Relaxed surfaces of SnTiO3 (P6322)

Miller indices refer to the conventional cell with roughly a = 5.1 Å, c = 13.7 Å. A slab's termination, or an adsorbate's site, needn't be the most stable one. Unless it was free, the lattice is the bulk crystal's, which may come from another functional.

A (0001) slab (12 O, 4 Sn and 4 Ti atoms), relaxed in r2SCAN+rVV10:
20
Lattice="5.0615 0 0 -2.5308 4.3834 0 0 0 25.9198" pbc="T T F"
Sn 2.531 1.461 7.338
O -0.735 1.462 8.469
O 1.632 3.016 8.469
O -0.897 4.289 8.469
Ti 0 0 9.533
Ti 0 2.922 9.537
O 0.733 1.459 10.602
O -1.634 3.019 10.602
O 0.9 4.289 10.602
Sn 2.531 1.461 11.733
Sn 0 2.922 14.187
O 3.431 0.094 15.318
O 0.897 1.365 15.318
O 3.264 2.924 15.318
Ti 0 0 16.387
Ti 2.531 1.461 16.382
O 1.634 0.095 17.45
O 4.163 1.367 17.45
O 1.796 2.921 17.45
Sn 0 2.922 18.582
